Relaxed surfaces of CTi4N2Pt2 (P-3m1)

Miller indices refer to the conventional cell with roughly a = 3.0 Å, c = 13.8 Å. A slab's termination, or an adsorbate's site, needn't be the most stable one. Unless it was free, the lattice is the bulk crystal's, which may come from another functional.

A (0001) slab (1 C, 2 N, 2 Pt and 4 Ti atoms), relaxed in r2SCAN:
9
Lattice="2.9704 0 0 -1.4852 2.5725 0 0 0 26.1551" pbc="T T F"
Pt 1.485 0.857 7.393
Ti 0 0 9.4
N 0 1.715 10.552
Ti 1.485 0.857 11.831
C 0 0 13.078
Ti 0 1.715 14.324
N 1.485 0.857 15.603
Ti 0 0 16.755
Pt 0 1.715 18.762
